Relaxed structures: amorphous Zr56Hf17Si17Y10 oxide

A learned potential made each cell by melting and quenching, and DFT then relaxed it at 0 K.

A cell of the glass, with its volume free (Hf6O68Si6Y4Zr19), relaxed in r2SCAN+rVV10:
103
Lattice="10.9031 0 0 0 10.9031 0 0 0 10.9031" pbc="T T T"
O 0.407 2.494 0.036
Si 3.45 4.848 0.004
O 7.308 9.368 0.128
O 4.406 9.1 0.211
Hf 1.249 7.257 0.276
O 8.516 3.682 0.367
O 3.013 3.358 0.541
O 5.455 0.594 0.626
O 10.272 6.535 0.618
Y 5.774 7.448 0.716
Zr 9.339 1.754 0.86
Si 1.573 2.849 1.107
O 4.258 5.745 1.137
Zr 3.279 10.433 1.099
O 1.569 9.332 1.232
O 7.667 6.18 1.326
O 6.15 3.254 1.537
O 9.692 9.034 1.462
O 2.032 1.383 1.747
O 7.854 1.045 2.049
O 1.929 6.826 2.048
O 0.993 3.856 2.218
O 10.346 0.926 2.499
Hf 7.615 4.277 2.519
Zr 9.12 7.31 2.494
Zr 5.871 1.439 2.568
O 4.902 7.913 2.606
O 9.304 3.081 2.746
Zr 0.197 9.998 2.737
O 4.157 0.266 2.77
Zr 3.574 6.651 3.074
O 9.229 5.486 3.536
O 10.878 7.978 3.508
Zr 2.766 1.505 3.725
O 4.448 2.574 3.695
Hf 10.772 4.089 3.841
O 6.395 5.298 3.809
O 7.896 7.943 3.765
O 7.075 2.818 4.003
O 1.742 10.501 3.996
O 6.746 0.197 4.113
Zr 8.73 1.295 4.055
O 9.759 10.351 4.425
O 1.575 3.031 4.627
O 3.765 5.252 4.587
O 0.894 5.787 4.749
O 2.424 7.904 4.689
Si 0.854 7.441 4.761
Zr 5.416 3.903 4.961
O 4.532 9.938 5.119
O 9.948 2.783 5.27
Y 7.627 6.487 5.316
Si 5.897 10.725 5.45
O 2.784 1.067 5.722
Hf 2.702 9.835 5.831
Zr 2.368 4.893 6.142
O 0.177 8.161 6.07
O 8.573 0.803 6.193
O 5.737 1.308 6.219
Zr 0.938 1.924 6.398
O 3.855 3.525 6.433
Hf 9.71 9.979 6.386
O 9.316 5.557 6.453
O 6.359 4.69 6.567
O 6.714 9.949 6.618
O 8.742 8.173 6.777
O 0.675 10.704 6.82
O 0.77 3.945 6.877
O 6.311 7.208 6.908
O 2.969 8.441 7.344
Hf 9.595 3.712 7.386
Zr 4.041 1.766 7.49
O 3.758 10.662 7.544
O 3.579 5.955 7.591
O 1.214 6.38 7.574
Zr 10.116 6.941 7.749
Zr 7.337 0.999 7.873
O 10.45 1.951 7.956
O 2.157 2.055 8.079
Zr 5.588 5.722 8.144
Si 2.532 7.097 8.123
Zr 7.091 8.59 8.131
O 7.949 2.882 8.163
O 8.682 10.164 8.42
O 5.543 1.946 8.739
O 9.956 5.094 8.871
Zr 3.956 9.392 9.093
O 5.999 10.32 9.105
O 5.484 7.654 9.208
O 8.519 7.456 9.295
Y 0.869 0.913 9.392
O 6.997 5.246 9.544
O 0.054 8.278 9.482
O 2.666 7.741 9.614
O 4.525 4.566 9.709
O 2.799 10.84 10.045
O 7.638 1.096 10.242
Y 6.41 3.199 10.247
Zr 9.412 9.237 10.346
O 2.036 5.532 10.506
Zr 8.812 5.548 10.462
Si 6.578 10.776 10.61
O 10.132 0.175 10.658

A cell of the glass, with its volume free (Hf6O65Si6Y2Zr19), relaxed in r2SCAN+rVV10:
98
Lattice="10.8279 0 0 0 10.8279 0 0 0 10.8279" pbc="T T T"
O 5.096 5.835 0.126
Zr 3.695 7.549 0.124
Si 8.142 10.55 0.214
Zr 2.554 10.802 0.398
Zr 5.201 1.695 0.631
O 7.871 6.1 0.604
O 2.094 6.404 0.683
O 7.584 9.088 0.724
O 0.299 3.831 1.01
O 8.505 3.368 1.128
O 10.021 7.283 1.103
O 1.203 1.01 1.417
Zr 10.319 1.886 1.414
O 3.929 3.175 1.368
O 4.326 0.125 1.548
O 8.971 0.235 1.519
Zr 2.264 4.454 1.531
O 5.065 8.024 1.497
O 2.575 8.887 1.52
Zr 9.619 5.219 1.577
Hf 6.248 6.368 1.772
Zr 0.988 7.666 2.115
O 6.127 2.102 2.423
O 6.202 4.652 2.712
O 3.652 5.464 2.705
Y 8.829 9.014 2.695
O 0.483 5.646 2.768
O 0.149 9.299 2.822
Zr 4.266 9.381 3.002
O 7.284 7.357 3.167
Zr 7.625 3.154 3.343
O 2.228 3.391 3.32
Hf 4.596 3.39 3.305
O 9.626 2.243 3.385
O 8.764 4.977 3.423
O 2.783 10.171 4.037
O 1.672 7.41 4.078
O 4.615 7.724 4.08
O 7.964 10.148 4.222
O 9.634 7.519 4.335
Zr 3.366 6.36 4.59
O 5.395 10.196 4.633
O 3.998 1.931 4.709
O 6.309 3.301 4.798
Zr 0.093 5.967 4.863
Zr 7.914 6.568 4.898
Si 9.984 1.903 4.958
O 4.075 4.434 4.982
Y 0.699 9.389 5.048
O 10.531 0.478 5.289
Zr 2.307 3.143 5.327
Si 6.866 9.827 5.324
O 0.085 3.148 5.523
O 8.467 2.196 5.592
Hf 3.691 0.134 5.714
O 1.756 5.183 5.746
O 7.103 8.272 5.892
O 9.406 5.334 6.087
O 6.513 5.725 6.143
O 2.132 1.403 6.337
O 0.338 7.431 6.344
O 2.361 9.534 6.43
O 6.993 0.097 6.54
Hf 5.398 4.064 6.513
O 3.934 6.382 6.587
Si 7.569 1.562 6.848
O 4.912 8.974 7.093
O 3.374 3.548 7.297
O 6.445 2.58 7.389
Hf 10.278 4.019 7.511
Zr 5.764 7.234 7.467
O 10.659 9.56 7.611
O 3.852 0.37 7.808
Si 0.193 7.971 7.854
O 8.632 1.516 8.081
Zr 2.715 5.637 8.061
O 0.478 2.295 8.16
Hf 3.268 9.142 8.155
O 0.834 5.068 8.283
Zr 2.573 1.819 8.356
O 5.423 5.072 8.373
O 1.691 7.722 8.499
Zr 10.382 0.431 8.661
O 9.906 7.322 8.82
O 8.88 4.186 8.904
O 4.036 7.214 8.923
O 6.984 7.551 9.003
O 1.478 0.142 9.377
O 3.319 4.449 9.78
O 9.093 9.968 9.825
Zr 8.043 2.793 9.933
Si 4.96 4.629 9.872
O 3.626 9.418 10.121
O 3.546 1.508 10.226
Zr 8.514 7.72 10.164
O 9.741 1.669 10.317
O 5.953 3.37 10.274
O 7.032 0.865 10.611

A cell of the glass, with its volume free (Hf5O66Si6Y4Zr19), relaxed in r2SCAN+rVV10:
100
Lattice="10.9276 0 0 0 10.9276 0 0 0 10.9276" pbc="T T T"
O 8.564 4.075 0.053
O 5.219 2.206 0.338
Si 1.534 4.305 0.284
O 2.898 9.878 0.421
O 0.235 3.268 0.538
O 5.951 4.722 0.484
Zr 10.86 7.146 0.603
Y 7.339 8.511 1.028
Zr 7.132 2.942 1.088
Y 4.891 0.267 1.453
O 10.435 1.145 1.579
O 2.293 4.664 1.623
O 1.866 7.546 1.642
O 0.566 9.673 1.636
O 9.421 7.911 1.724
Si 2.12 9.155 1.669
O 4.884 7.479 1.785
Si 10.471 2.723 2.013
O 10.839 5.743 2.133
O 7.477 6.401 2.245
O 8.927 3.172 2.327
O 6.75 1.278 2.389
Zr 5.613 5.734 2.362
Si 10.596 10.725 2.494
O 6.163 9.648 2.803
O 3.047 9.659 2.911
O 9.115 10.232 2.929
O 6.378 3.776 3.047
Zr 1.778 5.928 3.165
O 0.418 2.993 3.306
Zr 9.249 6.649 3.329
O 3.805 1.285 3.361
O 4.042 4.767 3.492
Hf 4.66 8.352 3.609
O 0.663 0.172 3.76
Zr 7.466 0.016 3.87
Zr 4.711 2.903 4.053
O 2.996 7.241 4.221
Zr 7.925 3.188 4.284
O 5.604 6.756 4.337
O 0.282 7.116 4.253
O 8.952 1.494 4.416
O 8.882 4.976 4.576
O 8.54 7.831 4.734
Zr 2.766 10.91 4.807
Zr 0.016 1.753 4.97
O 6.337 1.844 4.969
O 1.896 4.924 5.012
O 4.425 9.704 5.104
Y 4.03 5.842 5.637
O 1.92 1.729 5.689
O 7.054 10.017 5.668
O 4.748 3.724 5.907
O 1.744 9.581 5.92
Zr 0.825 7.843 6.019
O 10.735 3.513 6.062
Si 1.022 4.561 6.309
O 7.761 3.474 6.352
O 10.439 0.522 6.465
O 4.006 0.803 6.482
Hf 7.874 8.264 6.523
Zr 9.092 4.987 6.679
O 0.136 5.836 6.852
Hf 5.305 10.193 6.866
O 5.794 8.049 7.043
Zr 6.035 2.584 7.134
O 2.453 6.955 7.073
O 10.017 8.282 7.065
O 7.904 6.378 7.439
O 2.073 4.15 7.478
Zr 2.58 1.975 7.692
O 6.35 0.715 7.952
Si 10.597 0.723 8.023
O 7.955 9.407 8.233
O 4.323 2.659 8.33
O 0.474 2.062 8.532
O 9.334 4.206 8.532
O 4.216 9.488 8.46
O 9.145 1.058 8.682
O 4.398 5.609 8.669
O 0.281 10.302 8.702
O 6.51 3.738 8.825
Zr 2.36 5.912 8.827
Zr 5.025 7.619 8.914
O 2.622 0.591 9.047
Hf 9.79 8.769 9.093
Zr 2.316 9.618 9.413
Hf 7.487 0.006 9.614
Y 7.736 5.555 9.665
O 3.123 7.562 9.702
Zr 9.613 2.777 9.821
Zr 4.786 3.714 9.968
O 9.386 7.022 10.042
O 0.708 8.314 9.991
O 2.67 3.897 10.102
O 6.496 7.364 10.171
O 0.893 5.557 10.36
O 8.809 9.732 10.592
O 8.004 1.669 10.706
O 6.14 10.2 10.891

A cell of the glass, with its volume free (Hf6O66Si5Y4Zr19), relaxed in r2SCAN+rVV10:
100
Lattice="10.6982 0 0 0 10.6982 0 0 0 10.6982" pbc="T T T"
O 4.424 2.733 0.144
O 3.724 8.767 0.088
Zr 3.558 4.633 0.224
O 7.035 7.01 0.261
O 1.911 5.975 0.399
O 4.568 6.47 0.506
O 7.238 2.487 0.69
O 9.882 2.83 0.717
O 1.92 3.352 0.655
O 0.045 0.326 0.827
O 0.881 8.481 0.815
Zr 8.876 6.978 1.047
Zr 5.097 9.893 1.195
Zr 8.648 1.127 1.391
Zr 2.756 7.605 1.366
O 9.008 9.151 1.417
O 7.774 5.016 1.646
O 4.264 0.928 1.787
O 6.822 0.326 2.028
Hf 5.585 2.513 1.965
O 4.851 4.422 2.028
Hf 0.62 3.706 2.124
Zr 5.949 6.419 2.155
O 10.333 5.668 2.28
O 5.908 8.486 2.325
O 3.254 9.459 2.537
Zr 0.229 9.557 2.499
O 3.933 6.745 2.966
O 7.979 7.031 2.963
O 9.5 0.491 3.16
O 1.583 2.267 3.213
O 7.106 3.055 3.337
O 1.358 7.584 3.254
Hf 3.137 0.81 3.441
O 9.794 3.262 3.406
O 1.786 4.957 3.399
Si 0.657 6.121 3.5
Y 7.729 9.279 3.493
Zr 8.447 4.869 3.69
O 4.439 2.395 3.779
O 1.31 10.599 3.909
O 9.828 8.715 3.959
O 6.309 5.644 4.23
Y 4.069 4.616 4.326
Y 3.335 8.239 4.517
Zr 0.026 1.579 4.555
O 10.271 6.025 4.712
O 6.669 0.2 4.965
O 4.031 10.482 4.98
Zr 6.975 2.238 5.144
O 5.694 8.56 5.165
O 9 1.612 5.593
O 8.091 4.162 5.635
O 4.267 6.548 5.653
Zr 10.564 7.899 5.689
Si 5.455 10.092 5.676
O 0.19 3.418 5.803
Zr 6.284 6.71 6.028
O 1.815 7.398 5.966
O 8.208 7.906 6.003
O 5.535 3.099 6.135
O 2.976 4.467 6.245
O 0.12 9.79 6.313
O 1.377 1.322 6.417
Zr 9.272 3.089 7.019
Zr 1.653 3.365 7.186
Si 1.197 10.583 7.201
O 2.657 9.92 7.312
O 5.497 10.162 7.292
O 5.778 5.373 7.424
Zr 3.049 6.303 7.364
O 7.493 1.875 7.474
O 10.024 7.279 7.608
Si 8.522 7.956 7.648
Hf 6.241 3.52 8.01
O 1.275 5.259 8.099
O 4.655 7.64 8.082
O 7.289 7.109 8.189
O 8.482 9.489 8.222
O 0.001 2.82 8.444
O 8.192 4.037 8.495
Zr 6.975 0.206 8.633
O 0.562 10.686 8.743
O 5.378 1.779 8.763
O 2.793 2.641 8.786
O 2.152 7.738 8.822
Hf 3.764 9.297 8.831
O 3.865 5.264 9.062
Hf 5.747 6.405 9.396
Zr 0.612 6.571 9.474
Si 3.973 1.831 9.565
O 3.271 0.43 9.871
O 6.243 4.519 9.912
O 9.636 7.808 9.94
O 5.755 9.953 9.909
O 8.454 0.448 10.128
Y 0.95 1.837 10.109
Zr 9.955 9.727 10.076
O 9.762 5.461 10.485
Zr 8.291 4.06 10.566

A cell of the glass, with its volume free (Hf6O68Si6Y4Zr19), relaxed in r2SCAN+rVV10:
103
Lattice="11.0655 0 0 0 11.0655 0 0 0 11.0655" pbc="T T T"
O 7.131 10.132 0.074
Si 8.497 11.016 0.218
O 3.993 5.17 0.331
O 9.801 5.524 0.383
Zr 2.115 0.894 0.475
O 1.776 8.327 0.462
O 4.68 9.05 0.465
O 7.866 1.435 0.604
O 7.762 7.534 0.868
Zr 2.351 6.354 0.978
O 3.222 2.749 1.131
O 1.137 4.522 1.141
O 9.449 10.359 1.381
Zr 0.027 8.734 1.621
O 9.725 3.274 1.7
Hf 6.627 8.971 1.724
O 6.929 3.697 1.764
Zr 6.952 5.803 1.757
Si 3.714 9.251 1.768
O 2.579 10.408 1.904
O 0.607 6.782 2.113
Zr 10.319 5.266 2.345
O 5.669 7.213 2.341
O 1.487 1.603 2.494
O 3.207 7.857 2.455
Zr 8.016 2.027 2.623
O 4.908 9.864 2.744
Hf 2.159 3.514 2.799
O 3.057 5.363 2.842
O 7.335 10.999 2.751
O 9.759 8.167 3.007
O 8.494 5.893 3.141
O 0.244 10.132 3.243
Zr 9.153 10.156 3.551
O 0.368 4.068 3.734
O 7.41 8.829 3.664
O 9.472 1.098 3.815
O 6.35 1.862 3.907
Zr 4.241 6.609 3.869
Zr 1.745 0.149 3.959
O 5.753 5.254 3.999
O 8.533 3.395 4.164
Zr 5.829 10.84 4.272
O 3.162 3.059 4.494
Zr 8.633 7.376 4.689
Zr 10.406 2.675 4.794
O 3.919 0.617 4.875
Zr 6.628 3.692 4.874
O 0.817 1.371 5.194
O 5.147 8.961 5.256
O 9.331 9.284 5.399
O 1.931 9.696 5.428
Si 3.833 2.109 5.609
O 3.332 6.907 5.631
O 10.325 6.774 5.769
O 5.282 2.695 6.146
O 7.277 7.198 6.142
O 6.744 10.807 6.074
Y 0.132 8.808 6.379
Zr 3.51 8.866 6.412
O 7.558 4.312 6.466
O 10.296 3.601 6.604
O 3.175 2.077 7.113
O 8.278 1.521 7.204
O 1.645 5.055 7.232
Zr 6.43 8.748 7.205
Zr 10.754 5.583 7.44
Si 7.121 0.468 7.501
O 4.891 7.36 7.689
O 2.009 8.086 7.724
O 4.601 4.785 7.829
O 4.627 9.806 7.821
Y 6.623 5.749 7.914
Hf 8.728 3.311 7.968
Zr 3.127 6.179 7.98
O 11.037 1.209 8.241
Y 1.358 2.799 8.218
Hf 4.808 2.855 8.34
O 10.91 9.685 8.315
O 5.884 1.114 8.365
O 8.831 5.387 8.445
O 7.343 10.183 8.374
O 6.791 3.547 8.728
O 10.619 7.148 8.661
O 7.37 7.641 8.873
O 11.055 4.263 9.077
Si 10.813 11.041 9.221
O 3.102 3.415 9.519
Zr 0.959 8.318 9.623
O 2.218 6.534 9.828
Y 5.268 10.446 9.806
O 9.371 0.112 9.954
O 8.985 2.975 9.955
Zr 8.821 6.893 10.092
O 3.625 0.587 10.392
O 0.875 10.555 10.369
O 5.236 2.891 10.524
O 0.89 2.149 10.572
Hf 7.195 3.334 10.798
O 7.184 5.349 10.77
Hf 10.683 3.618 10.941
O 10.285 8.237 10.87
Si 3.841 3.628 10.979

A cell of the glass, with its volume free (Hf6O65Si6Y2Zr19), relaxed in r2SCAN+rVV10:
98
Lattice="10.7715 0 0 0 10.7715 0 0 0 10.7715" pbc="T T T"
Hf 7.264 0.424 0.237
O 10.146 2.153 0.373
Hf 6.357 3.909 0.631
O 7.396 9.075 0.593
O 8.445 6.835 0.671
O 1.915 3.587 0.804
Si 1.18 5.001 0.932
O 7.515 2.266 1.041
O 5.624 5.789 0.993
Zr 9.542 8.923 1.033
O 5.104 8.213 1.15
O 4.627 3.154 1.371
O 5.743 0.282 1.723
O 10.488 4.748 1.661
O 2.189 6.007 1.786
O 0.233 10.055 1.833
O 7.931 4.494 1.923
Zr 9.309 2.951 1.986
Zr 4.191 6.84 2.275
O 8.334 10.589 2.284
O 10.399 7.455 2.384
Zr 6.48 9.35 2.523
Zr 8.862 6.083 2.686
O 2.908 0.205 2.873
Y 4.568 1.691 3.005
Zr 0.977 0.362 3.186
O 7.585 7.616 3.2
O 2.668 8.043 3.233
O 0.208 2.296 3.318
Hf 1.166 6.786 3.518
O 8.335 2.485 3.771
O 5.039 5.812 3.793
O 5.116 8.279 3.767
O 10.485 5.314 4.152
Zr 8.326 0.478 4.307
O 2.347 5.246 4.319
O 5.573 3.144 4.428
Hf 3.567 9.482 4.445
O 6.713 10.216 4.367
O 8.015 5.467 4.536
O 2.898 2.792 4.566
O 10.038 10.226 4.598
Zr 1.027 3.671 4.783
Zr 6.51 6.905 4.935
O 1.608 10.089 4.937
O 4.321 0.499 5.033
Hf 4.136 4.523 5.142
O 0.297 7.74 5.155
Zr 7.323 3.53 5.405
Si 0.259 9.342 5.586
O 7.833 1.498 6.047
O 6.051 5.164 6.1
Hf 9.806 5.995 6.073
O 8.319 7.474 6.188
O 3.398 8.664 6.17
Zr 3.26 1.526 6.33
O 0.974 2.212 6.279
O 0.806 4.865 6.465
O 8.914 4.257 6.672
O 3.766 5.763 6.797
O 6 7.915 6.752
O 4.089 3.262 6.864
O 0.008 9.516 7.121
Si 7.501 8.245 7.402
O 7.644 9.843 7.423
O 6.703 3.145 7.458
O 2.027 0.542 7.697
O 4.695 0.688 7.703
Zr 6.771 0.858 7.675
Zr 3.965 7.599 7.721
Si 0.984 1.79 7.891
O 10.348 6.655 7.875
Zr 5.183 4.626 8.103
Zr 1.472 5.208 8.39
O 2.141 7.164 8.406
O 10.238 1.62 8.541
Zr 8.58 3.393 8.554
O 1.763 2.96 8.697
Y 1.224 9.18 8.846
O 7.829 7.55 8.854
O 10.2 4.419 9.03
O 5.338 6.589 9.022
O 3.624 9.314 9.004
O 3.347 4.744 9.228
Si 4.348 10.745 9.186
O 7.727 1.602 9.261
O 5.928 10.535 9.593
O 5.367 3.347 9.716
O 7.647 4.774 9.741
Zr 9.567 6.325 9.686
O 0.968 0.187 10.073
Si 10.357 0.928 10.122
O 3.646 1.033 10.15
O 10.429 8.187 10.199
Zr 3.37 2.998 10.339
O 0.85 5.824 10.351
O 9.179 10.62 10.452
Zr 6.484 7.273 10.604
